Relaxed structures from a DFT study of interstitial Ti in GaAl7N8 (Cm)

They can include metastable forms and reference structures, such as a clean host or a free molecule. Learned potentials proposed many of the starting structures, and made any amorphous part.

A periodic cell (Al28Ga4N32Ti, charge +4), relaxed in r2SCAN:
65
Lattice="-5.0094 -6.2314 -5.3961 5.0094 -6.2314 5.3961 -5.0098 -6.2314 5.3975" pbc="T T T"
Al -5.1 -7.729 -2.664
N -4.331 -9.39 -1.924
N -4.392 -6.246 -1.837
Al -2.511 -6.207 -1.807
Al -2.307 -9.293 -1.58
Al -4.887 -6.388 -0.07
Al -0.227 -3.091 -0.149
N -1.964 -12.457 0.01
N -6.882 -12.363 -0.03
Al -4.979 -12.415 0.013
Ga -0.027 -12.446 0.019
Ga -5.025 -9.371 0.042
N -6.962 -9.335 -0.006
Ga -0.06 -6.262 -0.001
N -2.026 -6.234 0.023
N -2.062 -3.105 -0.005
N -1.849 -9.348 0.145
Al 0.044 -9.338 0.089
Al -7.517 -10.869 0.922
N -4.378 -10.925 0.932
N -4.359 -7.819 0.937
Al -2.595 -4.677 0.903
N 0.673 -1.704 0.946
Al -2.496 -10.911 0.976
N 0.616 -10.901 0.952
Al -2.489 -7.8 0.994
N 0.613 -7.779 0.953
N 0.396 -4.589 0.966
Ti 1.535 -3.37 1.666
N -6.933 -14.041 2.712
Al -5.007 -13.999 2.745
N -1.942 -14.026 2.693
N -6.912 -10.899 2.705
Al -5.02 -10.906 2.7
Al -0.024 -10.908 2.72
Al -5.037 -7.795 2.691
Al -0.026 -7.789 2.719
N -2.06 -4.667 2.711
N -1.914 -10.907 2.767
N -1.919 -7.795 2.783
Al -0.228 -4.793 2.816
N 0.589 -9.347 3.548
Al 2.47 -9.333 3.546
Al -2.564 -15.548 3.623
Al -2.518 -12.461 3.622
N -4.412 -12.447 3.599
Al -2.56 -9.363 3.63
N -4.457 -9.345 3.595
N -4.432 -6.258 3.596
Al -2.557 -6.248 3.619
N 0.57 -6.237 3.616
Al 2.466 -6.228 3.592
N -4.462 -15.548 3.657
N -1.792 -12.572 5.346
Ga 0.083 -9.245 5.354
N -1.994 -9.354 5.512
Al -1.565 -11.042 6.232
Al -2.504 -14.007 6.309
N 0.413 -10.961 6.322
Al 2.447 -7.76 6.312
Al -2.314 -7.6 6.275
N 0.554 -7.719 6.352
N -1.916 -13.992 8.097
N -1.928 -10.825 8.074
Al 0.07 -10.891 8.223

A periodic cell (Al28Ga4N32Ti, charge +2, atomic moments summing to 1.7 μB), relaxed in r2SCAN:
65
Lattice="-5.0094 -6.2314 -5.3961 5.0094 -6.2314 5.3961 -5.0098 -6.2314 5.3975" pbc="T T T"
Al -4.959 -7.807 -2.631
Al -2.31 -3.328 -1.908
N -4.377 -9.378 -1.813
Al -2.491 -9.326 -1.789
Al -2.518 -6.283 -1.793
N -4.412 -6.233 -1.776
Al -7.525 -9.38 -1.738
Ga -5.028 -9.354 0.015
N -1.911 -9.365 0.004
Al -0.01 -9.365 -0.002
Al -5.017 -6.253 0.02
N -1.967 -6.243 0
Ga -0.02 -6.242 -0.007
N -1.93 -3.107 0.002
Al 0.004 -3.132 0.014
Ga -0.001 -0.013 0.005
Al -5.103 -12.394 0.053
N -6.978 -9.373 0.051
Al -7.55 -10.945 0.889
N -4.391 -10.936 0.925
Al -2.51 -10.91 0.909
N 0.585 -10.893 0.929
N -4.422 -7.773 0.932
Al -2.536 -7.809 0.888
N 0.599 -7.834 0.898
Al -2.509 -4.693 0.913
N 0.584 -4.657 0.932
N 0.565 -1.603 0.948
N -6.857 -11.048 2.638
Al -0.097 -7.808 2.599
N -6.915 -14.032 2.694
Al -5.018 -14.035 2.727
Al -4.961 -10.962 2.695
N -1.917 -10.922 2.711
Al -0.021 -10.938 2.704
Al -5.015 -7.8 2.704
N -1.955 -7.809 2.688
N -1.918 -4.678 2.713
Al -0.024 -4.67 2.707
N -1.84 -14.04 2.864
N 0.625 -9.37 3.543
Al 2.628 -6.044 3.488
N -4.406 -15.583 3.609
N -4.369 -12.493 3.571
N -4.471 -9.372 3.599
Al -2.554 -9.364 3.575
N -4.428 -6.238 3.561
Al -2.526 -6.246 3.583
N 0.583 -6.241 3.592
Al -2.488 -12.459 3.662
Ti 1.619 -7.824 4.515
N -1.912 -12.464 5.45
Ga -0.111 -9.457 5.448
N -2.015 -9.35 5.377
N -1.956 -6.256 5.384
N 3.022 -6.274 5.388
Al -2.526 -14.03 6.314
N 0.618 -10.963 6.324
Al -2.544 -10.904 6.285
Al -2.539 -7.798 6.311
N 0.612 -7.766 6.335
Al 2.686 -7.804 6.547
N -1.851 -10.805 8.036
N -1.936 -14.029 8.146
Al 0.043 -10.887 8.097

A periodic cell (Al28Ga4N32Ti, atomic moments summing to 1.6 μB), relaxed in r2SCAN:
65
Lattice="-5.0094 -6.2314 -5.3961 5.0094 -6.2314 5.3961 -5.0098 -6.2314 5.3975" pbc="T T T"
Al -4.988 -7.782 -2.711
Al -2.445 -9.31 -1.769
N -4.328 -9.245 -1.76
N -4.474 -6.232 -1.845
Al -2.547 -6.232 -1.753
Al -2.445 -3.154 -1.769
N -6.913 -12.464 0.014
N -1.962 -12.464 0.008
Ga -0.011 -12.464 0.018
N -6.99 -9.369 -0.003
Ga -5.07 -9.35 0.012
N -1.896 -9.347 0.023
Al 0.014 -9.318 0.038
Al -4.831 -6.232 0.046
N -1.896 -3.118 0.023
Al 0.014 -3.146 0.038
N -2.596 -6.232 0.094
Al -7.52 -10.918 0.921
N -4.394 -10.926 0.854
Al -2.5 -10.905 0.901
N 0.619 -10.881 0.915
Al -2.673 -7.889 0.91
Al -2.673 -4.576 0.91
N 0.619 -1.584 0.915
N 0.693 -7.899 1.02
N -4.528 -7.844 1.011
N 0.693 -4.566 1.019
Ti -0.815 -6.232 1.468
Al -4.977 -14.029 2.629
Al -4.977 -10.899 2.629
N -1.849 -14.075 2.676
N -6.878 -13.991 2.714
N -6.878 -10.936 2.714
N -1.849 -10.853 2.676
Al 0.022 -10.914 2.685
N -1.873 -7.804 2.705
N -1.873 -4.661 2.705
Al 0.114 -7.958 2.793
Al -5.051 -7.803 2.77
Al 0.114 -4.507 2.793
N -4.121 -12.464 3.202
Al -2.293 -12.464 3.546
N -4.424 -15.551 3.615
Al -2.521 -15.572 3.599
N 0.681 -9.451 3.636
N -4.424 -9.376 3.615
Al -2.521 -9.356 3.599
N -4.396 -6.232 3.577
Al -2.518 -6.232 3.637
N 0.553 -6.232 3.554
Al 2.48 -6.233 3.61
Ga -4.775 -12.464 4.907
N -1.861 -12.464 5.399
N -1.98 -9.326 5.393
Ga -0.061 -9.345 5.409
Al -0.005 -6.232 5.382
Al -2.455 -14.018 6.322
Al -2.455 -10.91 6.322
Al -2.51 -7.778 6.316
N 0.615 -7.77 6.251
Al 2.509 -7.791 6.297
N 0.482 -10.852 6.407
N -1.923 -14.026 8.153
N -1.923 -10.902 8.153
Al -0.042 -10.893 8.166

A periodic cell (Al28Ga4N32Ti, charge -2), relaxed in r2SCAN:
65
Lattice="-5.0094 -6.2314 -5.3961 5.0094 -6.2314 5.3961 -5.0098 -6.2314 5.3975" pbc="T T T"
Al -4.99 -7.733 -2.601
Al -2.17 -3.095 -1.944
N -4.351 -9.326 -1.842
Al -2.468 -9.326 -1.827
N -4.393 -6.163 -1.786
Al -2.502 -6.204 -1.817
N -1.886 -12.382 -0.067
N -1.886 -6.271 -0.066
N -6.965 -12.456 0.012
N -6.972 -9.326 0.022
Ga -5.02 -9.327 -0.008
N -1.907 -9.327 -0.025
Al 0.001 -9.326 0.009
N -1.837 -3.095 -0.005
N -4.407 -10.953 0.822
Al -2.523 -10.894 0.842
Al -2.523 -7.759 0.842
N -4.406 -7.7 0.822
Al -7.533 -10.885 0.909
N 0.605 -10.827 0.939
N 0.605 -7.826 0.94
Al -2.204 -4.752 0.974
N 0.412 -4.741 0.989
N 0.41 -1.449 0.99
Al -4.992 -14.057 2.585
N -6.833 -10.98 2.638
Al -4.987 -10.974 2.594
N -1.944 -10.873 2.645
N -1.944 -7.78 2.645
Al -4.987 -7.679 2.594
N -6.938 -13.991 2.67
N -1.829 -14.006 2.816
Al 0.011 -10.796 2.787
Al 0.011 -7.856 2.789
Al 0.02 -4.688 2.794
N -1.829 -4.646 2.816
N 1.014 -9.326 3.306
N -4.625 -9.327 3.4
Al -2.711 -9.327 3.443
N -4.373 -12.474 3.534
N -4.372 -6.18 3.534
N -4.419 -15.558 3.601
Al -2.515 -15.557 3.62
Al -2.498 -12.435 3.592
N 0.617 -6.257 3.61
Al -2.497 -6.218 3.591
Al 2.508 -6.217 3.578
Ga -4.994 -18.576 5.349
Ga -4.994 -12.54 5.349
N -2.958 -9.326 5.341
Ga -1.115 -9.327 5.34
N -1.955 -12.428 5.408
Al 0 -12.277 5.393
Al -4.856 -9.326 5.381
Ti 0.926 -9.326 5.365
Al 0 -6.376 5.393
Al -2.523 -13.998 6.304
Al -2.694 -10.958 6.334
Al -2.696 -7.695 6.334
N 0.981 -11.098 6.433
Al 2.805 -7.669 6.369
N 0.981 -7.555 6.434
N -1.824 -13.905 8.033
Al 0.017 -10.828 7.98
N -1.928 -10.893 8.066

A periodic cell (Al28Ga4N32Ti, charge -4), relaxed in r2SCAN:
65
Lattice="-5.0094 -6.2314 -5.3961 5.0094 -6.2314 5.3961 -5.0098 -6.2314 5.3975" pbc="T T T"
Al -4.909 -7.784 -2.714
N -4.267 -6.233 -1.851
Al -2.482 -9.345 -1.759
Al -2.481 -3.121 -1.76
N -4.358 -9.23 -1.689
Al -2.279 -6.234 -1.696
Ga -0.084 -12.466 0.007
N -1.926 -9.366 0.044
N -7.057 -9.256 0.044
Al -0.024 -9.304 0.03
Ga -5.131 -9.196 0.05
Al -4.729 -6.234 0.011
Al -0.021 -3.172 0.027
N -1.925 -3.105 0.042
N -6.935 -12.466 0.061
Al -5.032 -12.466 0.071
N -2.236 -6.235 0.199
N -4.492 -10.806 0.786
Al -7.551 -10.865 0.907
N 0.597 -10.91 0.875
N 0.595 -1.56 0.873
Al -2.587 -10.937 0.952
N -4.38 -7.78 1.037
Al -2.516 -7.846 1.008
Ti 0.072 -6.227 0.965
Al -2.517 -4.623 1.008
N 0.562 -8.156 1.291
N 0.567 -4.309 1.299
N -3.882 -12.459 2.537
Al -5.004 -14.064 2.614
Al -5.006 -10.859 2.609
N -6.919 -14.059 2.672
N -1.776 -14.098 2.679
N -6.919 -10.87 2.672
Al 0.101 -10.914 2.684
N -1.774 -10.83 2.68
Al -5.037 -7.776 2.752
N -1.935 -7.819 2.837
N -1.935 -4.647 2.837
Al -0.053 -7.946 2.953
Al -0.053 -4.519 2.96
Al -2.249 -12.464 3.544
Al 2.41 -6.233 3.485
N -4.421 -15.6 3.6
N -4.419 -9.326 3.596
N -4.402 -6.233 3.599
N 0.497 -6.233 3.637
Al -2.546 -15.514 3.651
N 0.653 -9.464 3.706
Al -2.544 -9.415 3.651
Al -2.52 -6.234 3.67
Ga -4.597 -12.458 4.284
N -1.567 -12.466 5.305
Ga -0.119 -9.498 5.446
N -2.046 -9.443 5.44
N 2.965 -6.234 5.375
N 0.522 -7.891 6.186
Al -2.642 -13.781 6.336
Al -2.636 -11.149 6.336
Al -2.542 -7.835 6.304
Al 2.427 -7.766 6.344
N 0.629 -10.918 6.432
Al -0.027 -10.919 8.149
N -1.886 -14.04 8.161
N -1.884 -10.889 8.162

A periodic cell (Al28Ga4N32Ti, charge -4, atomic moments summing to 1.3 μB), relaxed in r2SCAN:
65
Lattice="-5.0094 -6.2314 -5.3961 5.0094 -6.2314 5.3961 -5.0098 -6.2314 5.3975" pbc="T T T"
Al -4.907 -7.789 -2.714
Al -2.483 -9.353 -1.757
N -4.297 -6.233 -1.846
Al -2.482 -3.115 -1.756
N -4.353 -9.241 -1.7
Al -2.284 -6.234 -1.703
N -2.032 -12.465 0.009
Ga -0.071 -12.464 0.014
N -1.928 -9.381 0.05
N -7.041 -9.272 0.035
Al -0.024 -9.29 0.028
Ga -5.114 -9.211 0.038
Al -4.718 -6.233 0.03
Al -0.021 -3.176 0.029
N -6.936 -12.465 0.057
Al -5.035 -12.465 0.064
N -1.925 -3.088 0.051
N -2.298 -6.238 0.171
N -4.495 -10.811 0.793
Al -7.548 -10.868 0.906
N 0.6 -10.905 0.874
Ti -0.113 -6.231 0.908
N 0.601 -1.561 0.874
Al -2.595 -10.947 0.985
Al -2.511 -7.851 1
N -4.384 -7.791 1.038
Al -2.502 -4.622 1.003
N 0.612 -8.149 1.276
N 0.62 -4.314 1.277
N -3.858 -12.463 2.51
Al -5.009 -14.061 2.624
Al -5.01 -10.868 2.624
N -6.927 -14.064 2.671
N -1.77 -14.099 2.703
N -6.928 -10.866 2.672
Al 0.103 -10.909 2.682
N -1.769 -10.828 2.702
Al -5.045 -7.774 2.748
N -1.931 -7.816 2.833
N -1.935 -4.646 2.84
Al -0.04 -7.941 2.922
Al -0.044 -4.525 2.919
N -4.429 -15.613 3.595
Al -2.551 -15.523 3.65
Al -2.242 -12.464 3.574
Al -2.548 -9.403 3.647
N -4.427 -9.317 3.595
N -4.406 -6.234 3.596
N 0.512 -6.233 3.626
Al 2.431 -6.233 3.567
N 0.658 -9.457 3.696
Al -2.522 -6.232 3.667
Ga -4.537 -12.465 4.282
N -1.593 -12.463 5.383
Ga -0.101 -9.488 5.436
N -2.028 -9.423 5.429
N 0.516 -7.887 6.189
Al -2.627 -13.855 6.308
Al -2.622 -11.072 6.309
Al -2.538 -7.829 6.302
N 0.631 -10.909 6.433
Al 2.417 -7.753 6.381
Al -0.033 -10.925 8.143
N -1.905 -14.014 8.157
N -1.902 -10.916 8.156

A periodic cell (Al28Ga4N32Ti, charge -3, atomic moments summing to 0.8 μB), relaxed in r2SCAN:
65
Lattice="-5.0094 -6.2314 -5.3961 5.0094 -6.2314 5.3961 -5.0098 -6.2314 5.3975" pbc="T T T"
Al -4.978 -7.722 -2.605
Al -2.121 -3.095 -1.908
N -4.352 -9.326 -1.847
Al -2.474 -9.326 -1.835
Al -2.51 -6.185 -1.834
N -4.401 -6.149 -1.788
N -1.887 -6.256 -0.087
N -6.982 -12.447 0.008
N -6.994 -9.326 0.024
Ga -5.045 -9.325 -0.02
N -1.925 -9.326 -0.035
Al -0.015 -9.326 0.03
N -1.757 -3.095 0.011
N -4.435 -10.953 0.797
Al -2.556 -10.917 0.803
N -4.435 -7.7 0.798
Al -2.556 -7.736 0.804
Al -7.551 -10.882 0.926
N 0.585 -10.814 0.973
N 0.584 -7.839 0.974
Al -2.187 -4.751 0.985
N 0.443 -4.746 0.994
N 0.443 -1.444 0.994
Al -4.996 -14.044 2.609
N -6.812 -10.976 2.632
Al -4.967 -10.978 2.589
N -2.028 -10.949 2.578
Al -4.968 -7.676 2.589
N -2.028 -7.702 2.578
N -6.934 -13.993 2.667
N -1.818 -14.016 2.823
Al 0.032 -4.699 2.791
N -1.818 -4.636 2.823
Al -0.055 -10.728 2.867
Al -0.055 -7.925 2.867
N -4.604 -9.327 3.383
Al -2.671 -9.326 3.384
N 1.086 -9.327 3.383
N -4.424 -15.558 3.612
Al -2.518 -15.557 3.62
N -4.392 -12.479 3.564
Al -2.52 -12.453 3.584
N 0.607 -6.273 3.608
N -4.392 -6.174 3.563
Al -2.521 -6.199 3.584
Al 2.499 -6.237 3.562
Ga -1.079 -9.327 5.074
N -2.927 -9.326 5.341
N 3.122 -6.165 5.309
Ga -4.995 -18.57 5.382
Ga -4.996 -12.546 5.382
N -1.972 -12.437 5.404
Al -0.019 -12.26 5.386
Al -4.809 -9.327 5.38
Al -0.019 -6.393 5.386
Ti 0.997 -9.327 5.483
Al -2.542 -14.002 6.322
Al -2.644 -10.92 6.31
Al -2.644 -7.732 6.31
Al 2.823 -7.67 6.38
N 0.99 -11.129 6.47
N 0.99 -7.525 6.47
N -1.803 -13.908 8.028
Al 0.013 -10.841 8.005
N -1.925 -10.891 8.064

A periodic cell (Al28Ga4N32Ti, charge -1, atomic moments summing to 0.7 μB), relaxed in r2SCAN:
65
Lattice="-5.0094 -6.2314 -5.3961 5.0094 -6.2314 5.3961 -5.0098 -6.2314 5.3975" pbc="T T T"
Al -4.992 -7.74 -2.598
Al -2.181 -3.095 -1.948
N -4.342 -9.326 -1.838
Al -2.457 -9.326 -1.831
N -4.391 -6.168 -1.784
Al -2.5 -6.215 -1.823
N -1.901 -12.39 -0.06
N -1.9 -6.263 -0.06
N -6.949 -12.464 0.013
N -6.964 -9.326 0.02
Ga -5.012 -9.327 -0.005
N -1.901 -9.326 -0.027
Al 0.004 -9.326 0.01
N -1.849 -3.095 -0.001
N -4.4 -10.952 0.837
Al -2.517 -10.888 0.843
Al -2.517 -7.764 0.843
N -4.4 -7.701 0.837
Al -7.526 -10.889 0.895
N 0.611 -10.835 0.926
N 0.611 -7.819 0.927
Al -2.229 -4.75 0.985
N 0.425 -4.726 0.996
N 0.425 -1.464 0.996
N -6.906 -14.004 2.648
Al -4.964 -14.018 2.65
N -6.854 -10.978 2.636
Al -5.009 -10.975 2.596
Al -5.009 -7.678 2.596
N -1.936 -10.859 2.656
N -1.936 -7.793 2.655
N -1.835 -13.999 2.817
Al 0.027 -10.821 2.75
Al 0.027 -7.833 2.751
N -1.835 -4.652 2.817
Al 0.017 -4.682 2.798
N 0.971 -9.327 3.33
N -4.659 -9.327 3.412
Al -2.785 -9.326 3.383
N -4.415 -15.558 3.607
Al -2.509 -15.557 3.622
N -4.366 -12.449 3.554
Al -2.486 -12.424 3.601
N 0.618 -6.254 3.612
N -4.366 -6.205 3.554
Al -2.487 -6.228 3.6
Al 2.509 -6.206 3.573
Ga -1.111 -9.327 5.186
N -2.925 -9.326 5.321
Ga -5.003 -18.596 5.364
Ga -5.003 -12.52 5.364
N -1.939 -12.42 5.409
Al 0.009 -12.288 5.403
Al -4.861 -9.326 5.388
Ti 0.954 -9.326 5.355
Al 0.009 -6.365 5.403
Al -2.516 -13.994 6.292
Al -2.693 -10.963 6.328
Al -2.694 -7.689 6.328
N 0.939 -11.059 6.449
Al 2.78 -7.671 6.38
N 0.939 -7.594 6.449
N -1.845 -13.907 8.033
N -1.897 -10.88 8.045
Al 0.045 -10.866 8.046

A periodic cell (Al28Ga4N32Ti, charge +1, atomic moments summing to 0.8 μB), relaxed in r2SCAN:
65
Lattice="-5.0094 -6.2314 -5.3961 5.0094 -6.2314 5.3961 -5.0098 -6.2314 5.3975" pbc="T T T"
Al -4.993 -7.777 -2.703
Al -2.444 -9.31 -1.773
N -4.329 -9.238 -1.753
N -4.47 -6.232 -1.804
Al -2.555 -6.232 -1.772
Al -2.444 -3.154 -1.773
N -6.91 -12.464 0.014
Ga -0.017 -12.464 0.015
N -6.988 -9.371 -0.007
N -1.895 -9.351 0.016
Al 0.011 -9.351 0.028
Ga -5.063 -9.345 0.02
Al -4.988 -6.233 0.026
N -1.895 -3.114 0.016
Al 0.011 -3.113 0.029
N -2.324 -6.232 0.074
Al -7.519 -10.922 0.92
N -4.395 -10.923 0.868
Al -2.502 -10.904 0.896
N 0.618 -10.89 0.925
Al -2.658 -7.883 0.882
Al -2.658 -4.582 0.882
N 0.618 -1.575 0.925
N 0.663 -7.91 1.015
N -4.509 -7.792 0.974
N 0.663 -4.555 1.015
Ti -0.81 -6.232 1.52
Al -4.992 -14.037 2.637
Al -4.992 -10.891 2.637
N -1.862 -14.063 2.677
N -6.886 -13.993 2.714
N -6.886 -10.935 2.714
N -1.862 -10.865 2.677
Al 0.016 -10.92 2.693
N -1.866 -7.793 2.682
N -1.866 -4.671 2.682
Al 0.132 -7.967 2.807
Al -5.043 -7.791 2.75
Al 0.132 -4.497 2.808
N -4.203 -12.464 3.275
Al -2.345 -12.464 3.523
N -4.423 -15.565 3.604
Al -2.519 -15.575 3.59
N 0.68 -9.458 3.643
N -4.423 -9.363 3.605
Al -2.519 -9.353 3.591
N -4.394 -6.232 3.576
N 0.553 -6.232 3.554
Al 2.487 -6.232 3.601
Al -2.52 -6.232 3.65
Ga -4.644 -12.464 5.032
N -1.941 -12.464 5.393
Ga -0.054 -9.352 5.416
N -1.979 -9.325 5.389
Al -0.004 -6.232 5.391
N 3.04 -6.232 5.397
Al -2.475 -14.043 6.327
Al -2.474 -10.884 6.327
Al -2.509 -7.774 6.316
N 0.615 -7.773 6.264
Al 2.508 -7.792 6.292
N 0.5 -10.905 6.37
N -1.923 -14.028 8.138
N -1.922 -10.899 8.138
Al -0.034 -10.905 8.146

A periodic cell (Al28Ga4N32Ti, charge +1, atomic moments summing to 2.3 μB), relaxed in r2SCAN:
65
Lattice="-5.0094 -6.2314 -5.3961 5.0094 -6.2314 5.3961 -5.0098 -6.2314 5.3975" pbc="T T T"
Al -4.961 -7.808 -2.642
Al -2.362 -3.328 -1.921
N -4.377 -9.367 -1.815
Al -2.492 -9.331 -1.785
Al -2.519 -6.28 -1.79
N -4.411 -6.246 -1.78
Al -7.528 -9.377 -1.739
Al -5.08 -12.44 0.033
Ga -5.028 -9.359 0.014
N -1.913 -9.366 0.011
Al -0.01 -9.372 0.018
Al -5.017 -6.244 0.017
N -1.973 -6.241 0.007
Ga -0.024 -6.235 0.019
N -1.936 -3.109 0.001
Al -0.013 -3.124 0.002
Ga -0.018 -0.028 -0.011
N -6.981 -9.374 0.05
Al -7.541 -10.954 0.89
N -4.4 -10.943 0.918
Al -2.52 -10.919 0.906
N 0.59 -10.918 0.911
N -4.419 -7.771 0.929
Al -2.53 -7.808 0.896
N 0.589 -7.833 0.914
Al -2.522 -4.679 0.907
N 0.59 -4.636 0.924
N 0.578 -1.606 0.94
N -6.845 -11.052 2.641
N -6.917 -14.034 2.705
Al -4.96 -10.965 2.695
Al -0.02 -10.961 2.684
N -1.922 -10.931 2.707
Al -5.027 -7.801 2.699
N -1.945 -7.811 2.692
Al -0.076 -7.815 2.653
N -1.923 -4.672 2.709
Al -0.021 -4.656 2.698
Al -5.016 -14.03 2.76
N -1.833 -14.041 2.862
N 0.673 -9.446 3.464
N -4.42 -6.241 3.548
Al 2.597 -6.051 3.488
N -4.408 -15.586 3.631
N -4.373 -12.483 3.604
N -4.46 -9.369 3.592
Al -2.547 -9.366 3.577
Al -2.517 -6.247 3.582
N 0.616 -6.176 3.552
Al -2.492 -12.465 3.663
Ti 1.57 -7.83 4.516
N -1.913 -12.465 5.45
N -2.004 -9.35 5.377
Ga -0.089 -9.396 5.412
N -1.944 -6.262 5.382
N 3.017 -6.269 5.39
Al -2.534 -14.032 6.32
Al -2.533 -10.899 6.289
N 0.605 -10.944 6.313
Al -2.529 -7.8 6.311
N 0.662 -7.736 6.443
Al 2.624 -7.794 6.552
N -1.843 -10.807 8.042
N -1.938 -14.03 8.134
Al 0.043 -10.88 8.091

A periodic cell (Al28Ga4N32Ti, charge +3, atomic moments summing to 0.8 μB), relaxed in r2SCAN:
65
Lattice="-5.0094 -6.2314 -5.3961 5.0094 -6.2314 5.3961 -5.0098 -6.2314 5.3975" pbc="T T T"
Al -5.05 -7.765 -2.699
N -4.338 -9.385 -1.891
N -4.384 -6.247 -1.859
Al -2.505 -6.216 -1.828
Al -2.36 -9.306 -1.593
Al -4.867 -6.383 -0.088
Al -0.204 -3.076 -0.135
N -1.953 -12.451 0.002
Ga -0.013 -12.455 0.011
N -6.872 -12.363 -0.035
Al -4.972 -12.415 0.008
Ga -5.012 -9.37 0.016
N -6.954 -9.326 -0.011
N -2.029 -6.24 0.002
Ga -0.056 -6.249 -0.011
N -2.052 -3.091 -0.024
N -1.842 -9.343 0.126
Al 0.05 -9.333 0.066
Al -7.506 -10.862 0.907
N -4.369 -10.923 0.929
N 0.627 -10.892 0.932
N -4.353 -7.816 0.928
N 0.624 -7.775 0.934
Al -2.565 -4.67 0.888
N 0.328 -4.601 0.946
N 0.669 -1.665 0.908
Al -2.486 -10.907 0.962
Al -2.483 -7.798 0.975
N -6.932 -14.049 2.688
Al -5.01 -14.004 2.724
N -1.913 -14.023 2.684
N -6.9 -10.9 2.692
Al -5.005 -10.905 2.695
Al -0.01 -10.909 2.7
Al -5.022 -7.79 2.682
Al -0.01 -7.779 2.7
N -2.053 -4.66 2.706
N -1.902 -10.903 2.751
N -1.904 -7.785 2.758
Al -0.21 -4.763 2.805
N 0.607 -9.342 3.523
Al 2.486 -9.332 3.534
N -4.439 -15.541 3.642
Al -2.546 -15.537 3.612
N -4.4 -12.454 3.585
Al -2.498 -12.464 3.607
Al -2.543 -9.353 3.612
N -4.446 -9.342 3.588
N -4.411 -6.256 3.583
Al -2.539 -6.242 3.607
N 0.579 -6.23 3.605
Al 2.483 -6.221 3.587
N -1.774 -12.558 5.338
Ga 0.096 -9.232 5.334
N -1.936 -9.322 5.449
Al -1.542 -11.018 6.225
Al -2.376 -7.608 6.242
Al -2.492 -13.996 6.297
N 0.438 -10.956 6.306
Al 2.468 -7.754 6.308
N 0.582 -7.715 6.34
Ti -3.393 -9.696 7.004
N -1.903 -13.989 8.087
N -1.875 -10.845 8.103
Al 0.087 -10.889 8.216

A periodic cell (Al28Ga4N32Ti, charge +3, atomic moments summing to 0.8 μB), relaxed in r2SCAN:
65
Lattice="-5.0094 -6.2314 -5.3961 5.0094 -6.2314 5.3961 -5.0098 -6.2314 5.3975" pbc="T T T"
Al -4.974 -7.778 -2.707
Al -2.377 -6.207 -1.933
Al -7.492 -9.333 -1.822
N -4.346 -9.315 -1.839
Al -2.459 -9.341 -1.79
N -4.349 -6.168 -1.821
Al -2.441 -3.09 -1.837
Al -4.954 -12.399 -0.012
N -1.882 -12.442 -0.016
N -1.814 -9.382 -0.011
N -6.916 -9.296 -0.031
Ga -4.968 -9.322 -0.013
Al -4.04 -6.34 0.045
N -2.075 -6.236 -0.01
Ga -0.006 -6.224 0.004
N -1.887 -3.066 -0.032
Al -7.423 -10.887 0.826
N 0.718 -10.865 0.78
N -4.336 -10.903 0.921
Al -2.449 -10.908 0.879
N 0.596 -7.816 0.904
Al -2.386 -4.565 0.937
N 0.506 -4.614 0.932
N 0.659 -1.574 0.903
N -4.236 -7.851 0.971
Al -2.335 -7.917 0.973
Al 0.186 -10.869 2.486
N -6.884 -10.862 2.642
N -6.89 -14.034 2.664
Al -5.016 -14.021 2.683
N -1.863 -14.017 2.679
Al -4.994 -10.858 2.668
N -1.805 -10.923 2.747
Al -4.979 -7.774 2.678
N -1.823 -7.796 2.739
Al 0.054 -7.769 2.711
N -1.874 -4.656 2.713
Al 0.005 -4.649 2.747
N -4.381 -15.559 3.531
Al -2.648 -12.55 3.477
N -4.489 -12.446 3.545
N -4.344 -6.22 3.496
N 0.644 -9.373 3.557
N -4.396 -9.333 3.598
Al -2.523 -9.303 3.573
Al -2.455 -6.224 3.582
N 0.641 -6.215 3.592
Al 2.54 -6.219 3.593
Ti -0.856 -11.203 4.68
Al -4.941 -15.574 5.321
Ga -4.952 -6.236 5.324
N -2.109 -12.4 5.352
N -1.86 -9.419 5.391
Al -5.001 -9.303 5.378
Ga 0.189 -9.127 5.439
N -1.842 -6.239 5.375
N 0.661 -10.89 6.245
Al -2.507 -14.016 6.293
Al -2.465 -7.78 6.27
Al 2.594 -7.74 6.282
Al -2.665 -10.859 6.439
N 0.703 -7.638 6.353
N -1.874 -13.993 8.061
N -1.88 -10.895 8.101
Al 0.02 -10.899 8.063

A periodic cell (Al28Ga4N32Ti, charge +3, atomic moments summing to 0.8 μB), relaxed in r2SCAN:
65
Lattice="-5.0094 -6.2314 -5.3961 5.0094 -6.2314 5.3961 -5.0098 -6.2314 5.3975" pbc="T T T"
Al -4.965 -7.816 -2.699
Al -7.508 -9.372 -1.812
N -4.347 -9.336 -1.842
Al -2.464 -9.317 -1.753
N -4.441 -6.256 -1.787
Al -2.547 -6.248 -1.811
N -1.956 -12.445 0.044
N -6.953 -9.332 -0.019
Ga -5.007 -9.329 -0.025
N -1.898 -9.321 0.044
Al -4.994 -6.228 0.014
N -1.971 -6.215 -0.026
Ga -0.054 -6.246 -0.006
N -2.046 -3.1 0
Al -0.2 -2.999 0.097
Al -7.547 -10.902 0.834
N 0.673 -4.582 0.849
N -4.416 -10.918 0.899
Al -2.523 -10.872 0.918
N 0.6 -10.861 0.878
N -4.411 -7.752 0.938
Al -2.514 -7.774 0.913
N 0.655 -7.786 0.853
Al -2.527 -4.688 0.916
N 0.608 -1.565 0.919
Al -5.216 -10.93 2.548
Al 0.096 -10.987 2.642
N -1.767 -7.678 2.634
Al 0.137 -7.617 2.603
N -1.85 -14.104 2.653
N -6.894 -14.002 2.701
Al -5.001 -13.989 2.713
N -7.058 -10.905 2.667
Al -5.052 -7.761 2.693
N -1.875 -4.665 2.676
Al 0.022 -4.628 2.699
N -1.868 -10.909 2.753
Al -2.337 -12.62 3.531
N -4.322 -12.358 3.542
N 0.447 -9.306 3.539
Al -1.544 -9.209 3.536
N -4.397 -15.541 3.593
N -4.68 -9.385 3.619
Al 2.458 -9.323 3.571
N -4.365 -6.254 3.562
Al -2.469 -6.224 3.581
N 0.648 -6.156 3.587
Al 2.525 -6.204 3.648
Ti -3.403 -10.547 4.298
Al -5.008 -15.557 5.388
N -1.916 -12.403 5.377
N -1.926 -9.382 5.396
N -1.9 -6.236 5.378
Al -0.003 -6.202 5.362
Ga 0.102 -9.336 5.523
Al -2.485 -14.005 6.268
Al -2.509 -7.77 6.294
Al 2.468 -7.756 6.306
N 0.596 -7.705 6.331
N 0.597 -10.951 6.353
Al -2.361 -10.919 6.496
N -1.959 -13.991 8.093
N -1.831 -10.889 8.211
Al 0.053 -10.902 8.156
Ga -0.01 -12.45 10.778
